Relaxed structures: I41md NbP(001) on F-43m GaP(100)

5 cells of NbP(001) on 4 of GaP(100), with [120] along [01-1]; the film is strained by +3.1% and +3.1% in the plane and −2.6% along its normal. The learned potential PET-MAD placed the film on the substrate, for up to three pairs of terminations. DFT then relaxed up to 6 Å on each side of the interface, with the rest of the substrate held and the rest of the film rigid, and the same atoms of each slab alone.

The interface (28 Ga, 25 Nb and 53 P atoms), relaxed in r2SCAN+rVV10:
106
Lattice="0 7.6854 0 -7.6854 0 0 0 0 44.8" pbc="T T F"
Ga -5.764 1.923 7.086
Ga -1.921 5.766 7.086
P -1.918 0.254 7.217
P -1.916 3.591 7.217
P -5.761 4.096 7.217
P -5.759 7.434 7.217
Ga -7.683 3.841 8.665
Ga -3.838 3.842 8.664
Ga -7.681 7.685 8.664
Ga -3.84 7.684 8.665
P -7.679 1.92 10.049
P -3.845 1.92 10.047
P -3.836 5.762 10.049
P -0.002 5.763 10.047
Ga -5.759 1.921 11.403
Ga -1.92 1.922 11.396
Ga -5.763 5.765 11.396
Ga -1.917 5.763 11.403
P -5.764 0 12.757
P -1.921 0 12.757
P -5.764 3.843 12.757
P -1.921 3.843 12.757
Ga -3.843 0 14.115
Ga 0 0 14.115
Ga -3.843 3.843 14.115
Ga 0 3.843 14.115
P -3.843 1.921 15.474
P 0 1.921 15.474
P -3.843 5.764 15.474
P 0 5.764 15.474
Ga -5.764 1.921 16.832
Ga -1.921 1.921 16.832
Ga -5.764 5.764 16.832
Ga -1.921 5.764 16.832
P -5.764 0 18.191
P -1.921 0 18.191
P -5.764 3.843 18.191
P -1.921 3.843 18.191
Ga -3.85 0.02 19.526
Ga -7.678 3.823 19.526
Ga -3.849 3.906 19.576
Ga -7.68 7.623 19.576
P -7.638 1.91 20.869
P -3.89 1.933 20.869
P -7.65 5.67 20.957
P -3.878 5.858 20.958
Ga -1.921 1.922 22.139
Ga -5.764 1.921 22.329
Ga -1.921 5.764 22.26
Ga -5.764 5.764 22.431
P -1.461 0.011 23.601
P -2.381 3.832 23.601
P -6.077 0.046 23.752
P -5.451 3.797 23.752
Ga -3.623 0.611 24.182
Ga -0.219 3.232 24.183
Nb -1.921 5.764 25.65
Nb -0.323 1.009 25.753
Nb -3.519 2.834 25.753
Nb -6.488 4.225 26.051
Nb -5.039 7.304 26.051
P -2.666 0.428 26.709
P -1.175 3.414 26.709
P -4.174 5.083 26.72
P -7.353 6.445 26.721
P -5.764 1.921 26.766
Nb -4.213 1.147 28.593
Nb -7.314 2.695 28.593
Nb -2.687 4.226 28.588
Nb -5.763 5.764 28.626
Nb -1.155 7.302 28.588
P -6.541 0.385 29.511
P -1.921 1.921 29.514
P -4.986 3.457 29.511
P -0.39 4.993 29.512
P -3.451 6.535 29.512
Nb -2.689 0.384 31.391
Nb -5.763 1.921 31.391
Nb -1.152 3.458 31.391
Nb -4.226 4.995 31.391
Nb -7.3 6.533 31.391
P -0.384 1.152 32.286
P -3.458 2.689 32.286
P -6.533 4.226 32.286
P -1.921 5.763 32.286
P -4.995 7.3 32.286
Nb -6.534 0.377 34.149
Nb -1.923 1.914 34.149
Nb -4.997 3.451 34.149
Nb -0.386 4.989 34.149
Nb -3.46 6.526 34.149
P -4.227 1.145 35.069
P -7.301 2.682 35.069
P -2.69 4.219 35.069
P -5.764 5.756 35.069
P -1.153 7.293 35.069
Nb -0.386 1.142 36.994
Nb -3.46 2.679 36.994
Nb -6.534 4.216 36.994
Nb -1.923 5.753 36.994
Nb -4.997 7.29 36.994
P -2.69 0.376 37.807
P -5.764 1.913 37.807
P -1.153 3.45 37.807
P -4.227 4.987 37.807
P -7.301 6.524 37.807

The strained slab of I41md NbP(001) alone (25 Nb and 25 P atoms), relaxed in r2SCAN+rVV10:
50
Lattice="0 7.6854 0 -7.6854 0 0 0 0 25.6" pbc="T T F"
Nb -0.381 1.153 6.922
Nb -3.455 2.689 6.922
Nb -6.529 4.227 6.922
Nb -1.918 5.764 6.922
Nb -4.992 7.301 6.922
P -2.687 0.384 7.385
P -5.761 1.921 7.384
P -1.149 3.458 7.385
P -4.223 4.995 7.385
P -7.298 6.532 7.385
Nb -4.226 1.15 9.388
Nb -7.3 2.687 9.388
Nb -2.688 4.224 9.388
Nb -5.763 5.761 9.388
Nb -1.151 7.298 9.388
P -6.531 0.382 10.321
P -1.92 1.919 10.321
P -4.994 3.456 10.321
P -0.383 4.993 10.321
P -3.457 6.53 10.321
Nb -2.688 0.382 12.207
Nb -5.762 1.919 12.207
Nb -1.151 3.456 12.207
Nb -4.225 4.993 12.207
Nb -7.299 6.53 12.207
P -0.383 1.149 13.101
P -3.458 2.686 13.101
P -6.532 4.223 13.101
P -1.92 5.76 13.101
P -4.995 7.297 13.101
Nb -6.533 0.375 14.965
Nb -1.922 1.912 14.965
Nb -4.996 3.449 14.965
Nb -0.385 4.986 14.965
Nb -3.459 6.523 14.965
P -4.226 1.142 15.885
P -7.301 2.679 15.885
P -2.689 4.216 15.885
P -5.764 5.754 15.885
P -1.152 7.291 15.885
Nb -0.385 1.139 17.81
Nb -3.459 2.676 17.81
Nb -6.534 4.213 17.81
Nb -1.922 5.75 17.81
Nb -4.997 7.287 17.81
P -2.689 0.373 18.623
P -5.763 1.91 18.623
P -1.152 3.447 18.623
P -4.226 4.984 18.623
P -7.3 6.521 18.623
